Relaxed structures: amorphous Fe68P16W11Ta5

A learned potential made each cell by melting and quenching, and DFT then relaxed it at 0 K.

A cell of the glass, with its volume free (Fe66P15Ta5W11), relaxed in r2SCAN:
97
Lattice="10.6797 0 0 0 10.6797 0 0 0 10.6797" pbc="T T T"
Ta 9.472 5.293 0.024
Fe 0.375 7.137 0.053
Fe 8.242 3.155 0.161
Fe 6.739 6.039 0.201
Fe 2.662 6.925 0.248
Fe 10.491 9.736 0.152
Fe 8.031 10.157 0.19
P 1.042 1.018 0.328
Fe 5.819 3.656 0.431
W 5.32 10.149 0.392
Fe 3.04 3.29 0.51
P 6.845 1.514 0.796
Fe 2.619 9.138 0.911
Fe 4.816 7.686 0.977
Fe 8.869 7.692 1.246
Fe 4.154 5.386 1.402
W 9.466 1.363 1.575
Fe 2.924 0.707 1.658
Ta 1.433 5.083 1.75
Fe 1.166 2.376 2.204
Fe 9.834 3.827 2.191
Fe 7.804 5.262 2.185
Fe 0.762 8.079 2.244
Fe 6.888 8.503 2.209
W 4.958 1.909 2.315
P 9.131 9.743 2.299
Fe 7.044 0.208 2.593
P 5.728 4.346 2.62
P 3.047 3.422 2.817
Fe 9.955 6.24 2.806
Fe 3.168 7.41 2.751
Fe 7.656 2.761 2.98
Fe 4.794 9.959 3.046
Fe 0.566 10.617 2.953
P 2.599 9.638 3.23
Fe 5.561 6.841 3.256
P 1.392 6.328 3.893
Fe 7.978 6.831 4.2
Fe 9.618 8.654 4.245
Fe 8.663 0.46 4.308
Ta 2.749 1.318 4.29
Ta 10.377 2.308 4.266
P 9.056 4.598 4.265
Fe 4.675 3.409 4.522
Fe 6.693 4.735 4.547
Fe 6.017 1.357 4.651
Fe 1.801 4.011 4.673
Fe 3.78 5.716 4.66
Fe 1.388 8.501 4.73
W 6.718 9.203 4.666
Fe 3.997 8.253 4.949
Fe 10.182 6.466 5.382
Fe 0.662 0.011 5.466
Fe 8.047 2.8 5.525
Fe 4.449 10.545 5.627
Fe 6.039 6.93 5.699
Fe 1.869 6.547 6.126
P 9.3 9.964 6.116
Fe 10.424 4.154 6.219
Fe 1.271 2.334 6.506
Fe 3.867 2.401 6.495
Fe 7.974 5.248 6.461
W 7.122 0.18 6.694
Ta 5.261 4.794 6.785
W 8.257 7.889 6.784
Fe 9.479 1.486 6.891
Fe 0.171 8.444 6.918
P 2.592 0.581 6.956
P 5.436 8.862 6.956
Fe 4.04 6.954 7.088
Fe 2.703 9.003 7.148
Fe 6.469 2.6 7.219
Fe 2.563 4.544 7.308
Fe 0.628 0.082 8.042
W 10.655 6.112 8.102
W 4.767 0.379 8.195
W 8.926 3.461 8.314
P 0.595 3.661 8.349
Fe 6.244 7.007 8.382
P 2.314 6.783 8.505
Fe 9.064 10.051 8.47
P 8.256 5.991 8.561
Fe 6.742 9.418 8.744
W 4.534 3.159 8.815
Fe 2.133 2.09 8.94
Fe 6.749 4.38 9.014
Fe 7.171 1.288 9.194
Fe 1.238 8.672 9.2
Fe 4.114 8.479 9.29
W 4.347 5.651 9.445
Fe 8.987 7.929 9.493
Fe 9.759 1.372 9.567
Fe 2.714 10.589 9.729
Fe 1.842 4.85 9.804
Fe 4.386 1.556 10.489
P 6.81 8.22 10.563
Fe 0.262 3.167 10.67

A cell of the glass, with its volume free (Fe70P17Ta5W11), relaxed in r2SCAN:
103
Lattice="10.8613 0 0 0 10.8613 0 0 0 10.8613" pbc="T T T"
Ta 0.638 6.143 0.013
Fe 5.935 1.372 0.064
Fe 1.913 10.238 0.267
Fe 3.872 2.912 0.393
Fe 7.776 8.085 0.535
P 3.969 0.361 0.572
Fe 1.122 3.612 0.639
Fe 3.093 5.158 0.8
W 7.253 5.648 0.815
Fe 5.817 9.645 1.099
Fe 5.073 7.013 1.232
Fe 2.609 7.604 1.337
Fe 2.104 1.578 1.429
Fe 9.905 2.075 1.487
Fe 0.532 8.669 1.59
Fe 7.613 0.574 1.696
Fe 7.527 3.06 1.702
Fe 9.531 6.601 1.741
Fe 9.202 9.701 1.813
P 0.431 0.184 2.013
Fe 5.303 4.393 2.048
P 9.848 4.426 2.08
Fe 1.171 5.531 2.349
Ta 4.926 1.708 2.582
Fe 2.751 10.004 2.576
Fe 2.923 3.509 2.844
Fe 7.16 7.911 2.777
Fe 3.587 5.998 2.973
Fe 7.818 5.297 3.224
Fe 4.404 8.431 3.178
Fe 0.554 3.15 3.342
P 6.43 10.098 3.281
P 9.945 8.025 3.405
Fe 9.632 0.913 3.605
Fe 5.794 6.238 3.829
Ta 1.647 7.697 3.85
Fe 2.036 1.019 3.949
Fe 7.289 1.336 3.915
P 6.552 3.514 3.87
Fe 9.038 3.231 3.991
Fe 0.378 9.997 4.032
Fe 8.454 9.531 4.203
P 2.018 5.274 4.45
Ta 10.173 5.647 4.371
Fe 4.824 0.065 4.462
Fe 4.418 4.306 4.772
Fe 8.131 7.15 4.941
P 3.792 1.944 5.13
Fe 3.603 7.022 5.236
Fe 2.099 3.362 5.384
W 5.82 8.626 5.362
W 3.019 9.602 5.425
Fe 0.215 1.769 5.47
Fe 5.934 2.291 5.699
Fe 10.507 8.226 5.73
Fe 7.086 0.025 5.914
W 7.528 4.751 5.883
Fe 9.631 10.712 5.956
P 5.367 6.114 6.145
W 8.494 2.068 6.21
Fe 0.914 5.866 6.33
P 0.922 10.443 6.348
Fe 10.272 3.911 6.383
P 8.33 8.875 6.508
Fe 2.385 1.286 6.859
W 4.722 0.159 6.969
Fe 9.429 6.415 7.044
Fe 3.215 5.502 7.128
Fe 1.785 8.01 7.101
Fe 6.963 7.126 7.242
Fe 4.179 3.112 7.263
P 1.635 3.241 7.51
W 4.388 8.246 7.61
P 6.572 3.41 7.678
Fe 10.768 1.368 7.896
Fe 6.66 9.553 7.867
Fe 8.7 0.065 8.131
Fe 10.539 9.341 8.07
Fe 5.354 5.281 8.236
Fe 6.603 1.271 8.408
Fe 8.814 3.127 8.433
P 1.256 6.294 8.502
Ta 2.327 10.262 8.496
Fe 0.119 4.279 8.794
Fe 7.771 5.361 8.775
Fe 8.482 8.125 8.77
Fe 4.131 1.642 9.117
Fe 2.758 4.203 9.364
Fe 5.132 10.259 9.455
Fe 1.822 1.9 9.644
W 3.393 6.741 9.598
W 6.065 7.582 9.683
Fe 1.364 8.317 9.813
P 10.479 2.437 10.052
Fe 6.562 3.508 10.082
P 9.075 6.471 10.214
W 7.585 10.201 10.243
W 10.513 0.048 10.4
Fe 8.308 1.772 10.374
P 5.102 5.224 10.522
Fe 9.984 8.498 10.516
Fe 9.22 4.209 10.74
Fe 3.807 8.933 10.736

A cell of the glass, with its volume free (Fe66P15Ta5W11), relaxed in r2SCAN:
97
Lattice="10.6921 0 0 0 10.6921 0 0 0 10.6921" pbc="T T T"
W 9.905 4.704 0.095
W 9.25 9.102 0.091
P 10.086 2.205 0.187
P 0.921 8.486 0.168
Fe 6.039 2.249 0.284
Fe 0.747 0.351 0.394
Fe 1.438 3.129 0.833
Fe 3.981 3.73 0.842
Fe 5.641 6.501 0.781
Fe 5.039 8.948 1.104
Fe 8.137 2.821 1.22
W 2.854 7.462 1.156
Fe 7.051 10.284 1.381
Fe 4.718 0.654 1.5
Fe 9.344 0.477 1.567
P 6.09 4.263 1.689
Fe 8.058 5.383 1.768
W 10.387 6.859 1.821
P 2.986 1.936 1.947
Fe 1.633 5.25 2.073
Fe 7.231 7.752 2.08
Fe 0.68 9.39 2.272
Fe 3.994 5.489 2.394
P 9.058 8.989 2.531
Fe 10.255 4.001 2.567
Fe 3.128 9.757 2.576
Fe 0.864 1.368 2.692
Fe 6.773 1.442 3.076
P 9.206 1.963 3.177
Fe 4.856 3.064 3.176
Fe 4.589 7.683 3.166
Fe 5.645 9.952 3.339
Fe 7.805 3.708 3.466
Fe 2.194 3.383 3.618
Fe 3.737 1.01 3.885
Ta 6.184 5.67 3.897
Fe 8.931 5.965 3.935
W 2.126 7.608 3.865
Fe 9.465 10.601 4.01
Fe 0.716 5.542 4.217
P 6.42 8.13 4.432
W 10.292 8.122 4.617
W 1.345 10.289 4.613
Fe 3.362 5.239 4.72
P 9.824 3.933 4.828
Fe 0.066 1.933 4.901
P 6.25 3.152 5.001
Fe 5.75 0.949 5.251
Fe 8.176 1.828 5.256
P 2.263 1.755 5.403
Ta 4.032 9.48 5.388
Fe 7.52 9.842 5.57
Fe 4.091 2.998 5.721
Fe 4.793 6.954 5.737
Fe 7.88 4.538 5.853
Fe 1.446 3.898 6.124
Fe 10.033 5.683 6.175
W 7.631 7.117 6.223
Fe 1.693 6.664 6.267
Fe 5.558 4.827 6.418
Fe 9.707 10.573 6.426
Fe 1.565 9.059 6.665
Fe 0.957 1.009 7.04
Ta 9.694 2.925 7.133
P 4.836 0.903 7.233
W 10.156 7.811 7.323
W 3.317 5.15 7.498
Fe 3.693 7.761 7.541
Fe 5.895 9.012 7.487
W 7.263 1.275 7.609
Fe 2.983 2.252 7.741
P 7.121 3.869 7.894
Fe 3.306 10.086 8.078
Fe 0.555 5.217 8.166
Fe 8.212 9.817 8.226
Fe 8.79 5.361 8.374
Ta 5.948 6.323 8.446
P 8.119 7.614 8.607
Fe 5.088 3.235 8.723
Fe 9.894 0.842 8.861
Fe 1.86 7.452 8.885
Fe 0.474 9.532 8.866
P 1.731 0.694 9.051
Fe 0.857 2.853 9.083
Fe 8.518 2.907 9.393
P 2.926 3.784 9.501
Ta 5.431 0.08 9.613
Fe 10.334 6.989 9.679
Fe 4.413 8.216 9.664
Fe 3.899 5.887 9.97
Fe 6.801 8.686 10.114
Fe 7.884 0.748 10.218
Fe 3.317 1.628 10.338
Fe 6.933 4.535 10.253
Fe 1.582 5.405 10.37
Fe 8.121 6.671 10.597
Fe 2.888 9.864 10.596

A cell of the glass, with its volume free (Fe70P17Ta5W11), relaxed in r2SCAN:
103
Lattice="10.8913 0 0 0 10.8913 0 0 0 10.8913" pbc="T T T"
Ta 0.896 7.272 0.116
Fe 8.677 1.289 0.259
Fe 10.475 9.862 0.374
P 3.509 0.822 0.503
Fe 7.597 5.431 0.484
Fe 8.823 7.936 0.637
Fe 1.953 9.998 0.561
Fe 5.967 7.32 0.724
Fe 1.948 2.527 0.855
P 3.716 4.174 0.855
P 7.502 3.22 0.996
Fe 10.048 3.551 1.386
Fe 1.418 4.652 1.451
Fe 6.574 9.624 1.455
Fe -0.001 1.079 1.61
Fe 9.874 5.886 1.583
Fe 3.46 6.411 1.778
Fe 4.202 9.156 1.907
Fe 5.759 5.098 2.186
Fe 2.33 0.432 2.517
Fe 4.689 0.601 2.484
P 1.27 6.496 2.518
Fe 2.047 8.625 2.485
Ta 8.804 10.124 2.458
Fe 7.657 7.304 2.569
Fe 8.547 1.894 2.67
Fe 6.264 2.67 2.77
P 0.418 10.147 2.857
P 6.805 0.532 2.957
P 5.126 7.268 3.045
W 10.315 7.946 2.983
Ta 3.809 3.24 3.147
Fe 8.048 4.603 3.053
Fe 1.159 2.823 3.293
P 9.861 3.323 3.724
Fe 10.87 5.312 3.887
W 6.111 9.238 3.989
Fe 10.442 1.116 4.107
Fe 4.212 5.509 4.334
P 3.057 1.269 4.438
Fe 3.64 9.752 4.374
Fe 6.641 6.293 4.484
P 5.976 3.862 4.641
P 9.001 6.406 4.553
W 2.203 7.234 4.616
Fe 2.111 4.399 4.902
Fe 8.23 8.449 4.908
Fe 10.056 9.803 4.925
Fe 7.958 0.022 4.95
W 5.483 1.253 4.988
Fe 8.077 2.456 5.062
Fe 1.406 10.393 5.134
Fe 4.593 7.614 5.533
Fe 10.885 7.605 5.506
Fe 10.527 3.418 5.837
Fe 1.512 2.056 6.013
Fe 7.98 4.836 5.965
Fe 3.926 3.28 6.083
P 0.619 5.577 6.154
Fe 3.439 0.472 6.474
Fe 10.035 0.854 6.506
Fe 5.505 5.447 6.457
Fe 5.217 9.802 6.515
Fe 6.713 7.688 6.727
P 7.106 0.92 6.812
Fe 3.108 5.946 6.825
W 2.637 8.809 6.807
Fe 6.346 3.155 6.919
W 9.056 7.035 7.228
Fe 10.853 9.247 7.155
W 8.37 9.683 7.3
Fe 8.637 2.845 7.54
Fe 1.322 0.203 7.641
Fe 1.809 4.125 7.692
Fe 10.069 4.708 7.819
Fe 5.126 1.435 8.031
P 2.768 1.976 8.078
Fe 0.166 2.449 8.219
Fe 0.608 6.707 8.168
Fe 4.523 4.246 8.324
W 7.251 5.252 8.435
Ta 4.98 7.316 8.478
Fe 6.324 9.991 8.511
Fe 7.728 1.143 8.928
P 2.551 7.566 8.853
Fe 10.073 0.154 9.025
Ta 3.665 10.367 9.084
Fe 9.83 8.528 9.285
Fe 1.191 9.292 9.285
Fe 7.418 7.738 9.365
Fe 6.472 3.101 9.771
W 9.442 6.073 9.831
Fe 1.586 0.911 9.939
Fe 8.907 3.488 9.883
W 2.718 5.416 9.88
Fe 3.909 2.59 9.955
Fe 0.442 4.437 10.074
Fe 8.068 9.962 10.346
Fe 5.297 5.343 10.426
P 5.485 9.123 10.383
P 10.764 2.217 10.514
W 5.814 0.665 10.728
Fe 3.487 7.981 10.826
